Relaxed structures: Pna21 BeSiN2(010) on P63mc ZnO(10-10)

2 cells of BeSiN2(010) on 3 of ZnO(10-10), with [100] along [0001]; the film is strained by +4.7% and +3.8% in the plane and −1.3% along its normal. The learned potential PET-MAD placed the film on the substrate, for up to three pairs of terminations. DFT then relaxed up to 6 Å on each side of the interface, with the rest of the substrate held and the rest of the film rigid, and the same atoms of each slab alone.

The interface (24 Be, 48 N, 48 O, 24 Si and 48 Zn atoms), relaxed in r2SCAN+rVV10:
192
Lattice="0 5.2019 0 -9.6961 0 0 0 0 51.2" pbc="T T F"
O -8.083 3.217 6.751
O -4.851 3.217 6.751
O -1.619 3.217 6.751
Zn -8.087 5.027 7.075
Zn -4.855 5.027 7.075
Zn -1.623 5.027 7.075
Zn -6.467 2.608 7.553
Zn -3.235 2.608 7.553
Zn -0.003 2.608 7.553
O -6.471 0.644 7.679
O -3.239 0.644 7.679
O -0.007 0.644 7.679
O -6.465 3.235 9.509
O -3.233 3.235 9.509
O -0.001 3.235 9.509
Zn -6.465 5.194 9.582
Zn -3.233 5.194 9.582
Zn -0.001 5.194 9.582
Zn -8.081 2.624 10.427
Zn -4.849 2.624 10.427
Zn -1.617 2.624 10.427
O -8.081 0.644 10.458
O -4.849 0.644 10.458
O -1.617 0.644 10.458
Zn -8.08 0.002 12.312
Zn -4.848 0.002 12.312
Zn -1.616 0.002 12.312
O -8.08 3.228 12.312
O -4.848 3.228 12.312
O -1.616 3.228 12.312
O -6.464 0.627 13.245
O -3.232 0.627 13.245
O 0 0.627 13.245
Zn -6.464 2.603 13.245
Zn -3.232 2.603 13.245
Zn 0 2.603 13.245
Zn -6.464 0.002 15.111
Zn -3.232 0.002 15.111
Zn 0 0.002 15.111
O -6.464 3.228 15.111
O -3.232 3.228 15.111
O 0 3.228 15.111
O -8.08 0.627 16.044
O -4.848 0.627 16.044
O -1.616 0.627 16.044
Zn -8.08 2.603 16.044
Zn -4.848 2.603 16.044
Zn -1.616 2.603 16.044
Zn -8.08 0.002 17.91
Zn -4.848 0.002 17.91
Zn -1.616 0.002 17.91
O -8.08 3.228 17.91
O -4.848 3.228 17.91
O -1.616 3.228 17.91
O -6.464 0.627 18.844
O -3.232 0.627 18.844
O 0 0.627 18.844
Zn -6.464 2.603 18.844
Zn -3.232 2.603 18.844
Zn 0 2.603 18.844
Zn -6.464 0.002 20.709
Zn -3.232 0.002 20.709
Zn 0 0.002 20.709
O -6.464 3.228 20.709
O -3.232 3.228 20.709
O 0 3.228 20.709
O -8.08 0.627 21.642
O -4.848 0.627 21.642
O -1.616 0.627 21.642
Zn -8.08 2.603 21.642
Zn -4.848 2.603 21.642
Zn -1.616 2.603 21.642
Zn -4.844 0.034 23.495
Zn -1.442 0.002 23.536
O -8.234 3.225 23.518
O -1.46 3.234 23.504
O -4.861 3.257 23.488
Zn -8.247 5.197 23.526
O -6.562 0.653 24.218
O -3.131 0.663 24.208
Zn -6.549 2.602 24.243
Zn -3.152 2.607 24.213
Zn -0.014 2.591 24.707
O -9.677 0.581 24.846
O -3.128 3.342 26.026
Zn -6.46 0.057 26.064
Zn -3.24 0.07 26.069
O -6.583 3.315 26.089
O -4.851 0.889 26.526
Zn -4.837 2.715 26.534
O -0.038 3.16 26.639
Zn -9.642 5.195 26.871
O -2.011 0.714 27.442
Zn -7.885 2.612 27.368
Zn -1.865 2.71 27.403
O -7.647 0.619 27.544
N -2.725 3.59 28.967
Si -6.979 5.124 28.98
Si -2.027 5.168 28.961
N -7.646 3.537 29.06
N -5.258 5.096 29.09
N -0.285 5.12 29.079
Be -4.393 3.679 29.235
Be -9.253 3.638 29.307
N -7.585 0.893 30.33
Si -4.548 0.883 30.319
N -2.748 0.903 30.262
Be -6.979 2.618 30.329
Be -2.148 2.639 30.322
Si -9.351 0.893 30.38
N -5.096 2.577 30.365
N -0.273 2.564 30.401
Be -6.954 0.043 31.777
Be -2.125 0.038 31.767
Si -9.375 3.495 31.823
N -7.594 3.469 31.821
Si -4.535 3.499 31.8
N -2.747 3.471 31.803
N -5.079 5.195 31.782
N -0.249 5.185 31.783
Be -9.39 0.874 33.208
N -7.527 0.934 33.22
Be -4.54 0.873 33.195
N -2.677 0.935 33.211
Si -6.954 2.617 33.203
N -5.169 2.643 33.186
Si -2.111 2.619 33.197
N -0.324 2.641 33.197
Si -6.956 0.018 34.613
N -5.169 0.049 34.631
Si -2.108 0.018 34.613
N -0.321 0.049 34.631
Be -9.394 3.478 34.624
N -7.525 3.534 34.593
Be -4.546 3.478 34.624
N -2.677 3.534 34.593
Si -9.377 0.893 36.034
N -7.591 0.87 36.014
Si -4.529 0.893 36.034
N -2.743 0.87 36.014
Be -6.967 2.645 36.03
Be -2.119 2.645 36.03
N -5.094 2.579 36.057
N -0.246 2.579 36.057
Be -6.964 0.045 37.449
Be -2.116 0.045 37.449
Si -9.374 3.491 37.45
Si -4.526 3.491 37.45
N -5.094 5.176 37.424
N -0.245 5.176 37.424
N -7.587 3.471 37.467
N -2.739 3.471 37.467
Be -9.392 0.874 38.859
N -7.523 0.934 38.884
Be -4.544 0.874 38.859
N -2.675 0.934 38.884
Si -6.951 2.619 38.866
N -5.165 2.647 38.852
Si -2.103 2.619 38.866
N -0.318 2.647 38.852
Si -6.956 0.018 40.276
N -5.173 0.044 40.298
Si -2.108 0.018 40.276
N -0.324 0.044 40.298
Be -9.394 3.478 40.286
N -7.525 3.534 40.255
Be -4.546 3.478 40.286
N -2.677 3.534 40.255
Be -6.968 2.634 41.636
Be -2.12 2.634 41.636
Si -9.383 0.893 41.688
N -7.601 0.87 41.66
Si -4.535 0.893 41.688
N -2.753 0.87 41.66
N -5.096 2.591 41.703
N -0.248 2.591 41.703
Si -9.398 3.502 43.142
Si -4.55 3.502 43.142
N -5.118 5.177 43.111
N -0.27 5.177 43.111
N -7.613 3.499 43.176
N -2.764 3.499 43.176
Be -7 5.194 43.207
Be -2.152 5.194 43.207
Si -6.881 2.345 44.229
Si -2.033 2.345 44.229
Be -9.261 1.05 44.295
Be -4.413 1.05 44.295
N -5.228 2.532 44.413
N -0.38 2.532 44.413
N -7.671 0.934 44.469
N -2.822 0.934 44.469

The strained slab of Pna21 BeSiN2(010) alone (24 Be, 48 N and 24 Si atoms), relaxed in r2SCAN+rVV10:
96
Lattice="0 5.2019 0 -9.6961 0 0 0 0 28.8" pbc="T T F"
N -7.663 3.533 6.66
N -2.815 3.533 6.66
N -5.223 5.128 6.721
N -0.375 5.128 6.721
Be -9.255 3.638 6.826
Be -4.406 3.637 6.827
Si -6.878 4.947 6.893
Si -2.03 4.947 6.893
Be -6.992 2.588 7.926
Be -2.144 2.587 7.926
Si -9.396 0.894 7.991
N -7.607 0.898 7.955
Si -4.548 0.894 7.991
N -2.759 0.898 7.955
N -5.118 2.57 8.025
N -0.269 2.57 8.025
Si -9.38 3.488 9.447
Si -4.531 3.488 9.447
N -5.094 5.185 9.434
N -0.246 5.186 9.435
Be -6.964 0.023 9.486
Be -2.116 0.023 9.486
N -7.596 3.467 9.475
N -2.747 3.467 9.474
N -5.169 2.638 10.843
N -0.321 2.638 10.843
Be -9.394 0.871 10.856
N -7.527 0.93 10.876
Be -4.545 0.871 10.856
N -2.679 0.93 10.877
Si -6.953 2.616 10.855
Si -2.105 2.616 10.855
Si -6.954 0.012 12.272
N -5.167 0.043 12.289
Si -2.106 0.012 12.272
N -0.319 0.043 12.289
Be -9.392 3.472 12.283
N -7.523 3.527 12.251
Be -4.543 3.472 12.283
N -2.675 3.527 12.251
Si -9.375 0.887 13.692
N -7.589 0.864 13.672
Si -4.527 0.887 13.692
N -2.741 0.864 13.672
Be -6.965 2.639 13.688
N -5.092 2.573 13.716
Be -2.117 2.639 13.688
N -0.244 2.573 13.716
Be -6.962 0.038 15.107
Be -2.114 0.038 15.107
Si -9.372 3.485 15.108
N -7.585 3.465 15.125
Si -4.524 3.485 15.108
N -2.737 3.465 15.125
N -5.091 5.17 15.083
N -0.243 5.17 15.083
Be -9.39 0.868 16.517
N -7.521 0.927 16.543
Be -4.542 0.868 16.517
N -2.673 0.927 16.543
Si -6.949 2.613 16.524
N -5.163 2.64 16.511
Si -2.101 2.613 16.524
N -0.315 2.64 16.511
Si -6.954 0.012 17.934
Si -2.106 0.012 17.934
Be -9.392 3.472 17.945
N -7.523 3.527 17.914
Be -4.543 3.472 17.945
N -2.675 3.527 17.914
N -5.17 0.037 17.956
N -0.322 0.037 17.956
Si -9.381 0.887 19.346
N -7.599 0.864 19.318
Si -4.533 0.887 19.346
N -2.751 0.864 19.318
Be -6.965 2.628 19.294
Be -2.117 2.628 19.294
N -5.094 2.585 19.361
N -0.246 2.585 19.361
Si -9.395 3.496 20.801
N -7.61 3.493 20.835
Si -4.547 3.496 20.801
N -2.762 3.493 20.835
N -5.116 5.171 20.769
N -0.268 5.171 20.769
Be -6.997 5.188 20.866
Be -2.149 5.188 20.866
Si -6.879 2.339 21.887
Si -2.031 2.339 21.887
Be -9.259 1.044 21.953
Be -4.411 1.044 21.953
N -7.668 0.928 22.128
N -2.82 0.928 22.128
N -5.226 2.526 22.071
N -0.378 2.526 22.071

The interface (24 Be, 48 N, 48 O, 24 Si and 48 Zn atoms), relaxed in r2SCAN+rVV10:
192
Lattice="0 5.2019 0 -9.6961 0 0 0 0 51.2" pbc="T T F"
O -8.083 3.217 6.763
O -4.851 3.217 6.763
O -1.619 3.217 6.763
Zn -8.087 5.027 7.087
Zn -4.855 5.027 7.087
Zn -1.623 5.027 7.087
Zn -6.467 2.608 7.565
Zn -3.235 2.608 7.565
Zn -0.003 2.608 7.565
O -6.471 0.644 7.691
O -3.239 0.644 7.691
O -0.007 0.644 7.691
O -6.465 3.235 9.521
O -3.233 3.235 9.521
O -0.001 3.235 9.521
Zn -6.465 5.194 9.594
Zn -3.233 5.194 9.594
Zn -0.001 5.194 9.594
Zn -8.081 2.624 10.439
Zn -4.849 2.624 10.439
Zn -1.617 2.624 10.439
O -8.081 0.644 10.47
O -4.849 0.644 10.47
O -1.617 0.644 10.47
Zn -8.08 0.002 12.324
Zn -4.848 0.002 12.324
Zn -1.616 0.002 12.324
O -8.08 3.228 12.324
O -4.848 3.228 12.324
O -1.616 3.228 12.324
O -6.464 0.627 13.257
O -3.232 0.627 13.257
O 0 0.627 13.257
Zn -6.464 2.603 13.257
Zn -3.232 2.603 13.257
Zn 0 2.603 13.257
Zn -6.464 0.002 15.123
Zn -3.232 0.002 15.123
Zn 0 0.002 15.123
O -6.464 3.228 15.123
O -3.232 3.228 15.123
O 0 3.228 15.123
O -8.08 0.627 16.056
O -4.848 0.627 16.056
O -1.616 0.627 16.056
Zn -8.08 2.603 16.056
Zn -4.848 2.603 16.056
Zn -1.616 2.603 16.056
Zn -8.08 0.002 17.922
Zn -4.848 0.002 17.922
Zn -1.616 0.002 17.922
O -8.08 3.228 17.922
O -4.848 3.228 17.922
O -1.616 3.228 17.922
O -6.464 0.627 18.855
O -3.232 0.627 18.855
O 0 0.627 18.855
Zn -6.464 2.603 18.855
Zn -3.232 2.603 18.855
Zn 0 2.603 18.855
Zn -6.464 0.002 20.721
Zn -3.232 0.002 20.721
Zn 0 0.002 20.721
O -6.464 3.228 20.721
O -3.232 3.228 20.721
O 0 3.228 20.721
O -8.08 0.627 21.654
O -4.848 0.627 21.654
O -1.616 0.627 21.654
Zn -8.08 2.603 21.654
Zn -4.848 2.603 21.654
Zn -1.616 2.603 21.654
Zn -4.835 0.047 23.508
O -8.226 3.218 23.524
O -1.476 3.227 23.524
O -4.855 3.271 23.497
Zn -8.253 5.186 23.533
Zn -1.444 5.196 23.554
O -6.571 0.664 24.186
O -3.119 0.677 24.216
Zn -6.531 2.607 24.266
Zn -3.173 2.619 24.269
Zn -0.007 2.568 24.684
O -9.671 0.563 24.872
Zn -6.45 0.094 26.036
Zn -3.286 0.127 26.092
O -6.619 3.362 26.093
O -3.145 3.4 26.075
O -4.88 1.027 26.406
Zn -4.871 2.84 26.646
O -0.021 3.136 26.614
Zn -9.604 5.197 26.901
Zn -7.916 2.602 27.332
Zn -1.831 2.727 27.346
O -7.593 0.634 27.544
O -2.085 0.758 27.469
Si -6.869 5.167 28.944
Si -1.918 0.018 28.957
N -2.65 3.598 29.01
N -5.189 5.078 29.004
N -0.213 5.128 28.984
N -7.595 3.543 29.056
Be -9.239 3.709 29.311
Be -4.387 3.736 29.251
Be -4.502 0.851 30.231
Be -9.288 0.864 30.288
N -7.476 0.93 30.304
N -2.614 0.949 30.27
Si -6.893 2.587 30.354
N -5.1 2.606 30.357
Si -2.049 2.616 30.356
N -0.264 2.621 30.384
Be -6.891 0.008 31.76
Be -2.055 0.014 31.762
N -7.523 3.431 31.771
N -2.689 3.443 31.764
Si -9.311 3.462 31.814
Si -4.479 3.459 31.797
N -5.043 5.139 31.803
N -0.192 5.143 31.8
N -7.528 0.834 33.201
Si -4.468 0.85 33.18
N -2.679 0.837 33.197
Si -9.312 0.853 33.185
N -5.044 2.534 33.171
N -0.196 2.536 33.178
Be -6.903 2.6 33.194
Be -2.062 2.601 33.193
N -5.106 0.01 34.584
N -0.258 0.01 34.584
Be -9.33 3.437 34.6
Be -4.482 3.437 34.6
N -7.457 3.503 34.627
N -2.609 3.503 34.627
Si -6.892 5.189 34.604
Si -2.044 5.189 34.604
Be -9.327 0.836 36.019
Be -4.479 0.836 36.019
N -7.456 0.906 35.995
N -2.608 0.906 35.995
Si -6.889 2.591 36.02
N -5.102 2.611 36.037
Si -2.041 2.591 36.02
N -0.254 2.611 36.037
Be -6.907 0.006 37.429
Be -2.059 0.006 37.429
N -7.528 3.436 37.422
N -2.68 3.436 37.422
Si -9.314 3.463 37.436
Si -4.466 3.463 37.436
N -5.037 5.149 37.455
N -0.19 5.149 37.455
Si -9.319 0.862 38.846
Si -4.47 0.862 38.846
N -5.04 2.549 38.826
N -0.192 2.549 38.826
N -7.532 0.831 38.863
N -2.684 0.831 38.863
Be -6.908 2.604 38.857
Be -2.06 2.604 38.857
N -5.106 0.01 40.247
N -0.258 0.01 40.247
Be -9.33 3.437 40.263
Be -4.482 3.437 40.263
N -7.463 3.507 40.289
N -2.615 3.507 40.289
Si -6.892 5.189 40.267
Si -2.044 5.189 40.267
Be -9.311 0.857 41.615
N -7.477 0.902 41.64
Be -4.463 0.857 41.615
N -2.629 0.902 41.64
Si -6.894 2.581 41.666
N -5.102 2.618 41.68
Si -2.046 2.581 41.666
N -0.254 2.618 41.68
Si -9.321 3.435 43.13
N -7.534 3.403 43.106
Si -4.473 3.435 43.13
N -2.686 3.403 43.106
Be -6.9 5.137 43.218
N -5.075 5.085 43.182
Be -2.052 5.137 43.218
N -0.227 5.085 43.182
Si -9.158 1.002 44.237
Si -4.31 1.002 44.237
Be -6.795 2.305 44.268
Be -1.946 2.305 44.268
N -5.153 2.451 44.395
N -0.305 2.451 44.395
N -7.544 0.878 44.459
N -2.696 0.878 44.459

The strained slab of Pna21 BeSiN2(010) alone (24 Be, 48 N and 24 Si atoms), relaxed in r2SCAN+rVV10:
96
Lattice="0 5.2019 0 -9.6961 0 0 0 0 28.8" pbc="T T F"
N -7.572 3.597 6.72
N -2.724 3.597 6.72
N -5.121 5.166 6.658
N -0.273 5.167 6.658
Be -9.22 3.735 6.842
Be -4.372 3.735 6.842
Si -6.736 5.052 6.863
Si -1.888 5.052 6.863
Be -9.324 0.914 7.893
Be -4.476 0.914 7.893
N -7.5 0.962 7.933
N -2.651 0.961 7.933
Si -6.897 2.613 7.985
N -5.107 2.635 8.015
Si -2.049 2.613 7.984
N -0.259 2.635 8.015
N -7.522 3.425 9.443
N -2.674 3.425 9.442
Si -9.317 3.459 9.454
Si -4.469 3.459 9.454
N -5.052 5.138 9.48
N -0.204 5.138 9.48
Be -6.888 5.176 9.494
Be -2.04 5.176 9.494
N -5.04 2.534 10.838
N -0.192 2.534 10.838
N -7.528 0.827 10.872
N -2.68 0.828 10.872
Si -9.318 0.851 10.852
Si -4.47 0.851 10.852
Be -6.901 2.598 10.859
Be -2.053 2.598 10.859
N -5.104 0.007 12.257
N -0.256 0.007 12.257
Be -9.328 3.434 12.272
Be -4.48 3.434 12.272
N -7.455 3.499 12.3
N -2.607 3.499 12.3
Si -6.89 5.186 12.276
Si -2.042 5.186 12.276
Be -9.325 0.832 13.691
Be -4.477 0.832 13.691
N -7.454 0.903 13.667
N -2.606 0.903 13.667
Si -6.887 2.588 13.692
N -5.1 2.608 13.709
Si -2.039 2.588 13.692
N -0.252 2.608 13.709
Be -6.905 0.003 15.101
Be -2.057 0.003 15.101
N -7.526 3.432 15.095
N -2.678 3.432 15.095
Si -9.312 3.46 15.108
Si -4.464 3.46 15.108
N -5.036 5.145 15.127
N -0.188 5.145 15.127
N -7.53 0.828 16.536
N -2.682 0.828 16.536
Si -9.317 0.859 16.518
Si -4.469 0.859 16.518
N -5.038 2.545 16.498
N -0.19 2.545 16.498
Be -6.906 2.6 16.529
Be -2.058 2.6 16.529
N -5.104 0.007 17.919
N -0.256 0.007 17.919
Be -9.328 3.434 17.935
Be -4.48 3.434 17.935
Si -6.89 5.186 17.939
Si -2.042 5.186 17.939
N -7.461 3.504 17.961
N -2.613 3.504 17.961
Be -9.309 0.853 19.288
N -7.475 0.899 19.312
Be -4.461 0.853 19.288
N -2.627 0.899 19.312
Si -6.893 2.578 19.338
Si -2.045 2.578 19.338
N -5.1 2.615 19.352
N -0.252 2.615 19.352
Si -9.319 3.432 20.803
N -7.532 3.4 20.778
Si -4.471 3.432 20.803
N -2.684 3.4 20.778
Be -6.898 5.134 20.89
N -5.073 5.082 20.855
Be -2.05 5.134 20.89
N -0.225 5.082 20.855
Si -9.156 0.999 21.91
Si -4.308 0.999 21.91
Be -6.793 2.301 21.94
Be -1.945 2.301 21.94
N -7.543 0.875 22.131
N -2.695 0.875 22.131
N -5.151 2.448 22.067
N -0.303 2.448 22.067
